Relaxed crystal structures

IrGaSn (R-3m), relaxed in r2SCAN:
{"group": "R-3m", "cell": {"a": 4.352, "c": 21.186}, "sites": [["Ga", "6c", 0, 0, 0.1282], ["Ir", "6c", 0, 0, 0.2465], ["Sn", "6c", 0, 0, 0.379]]}
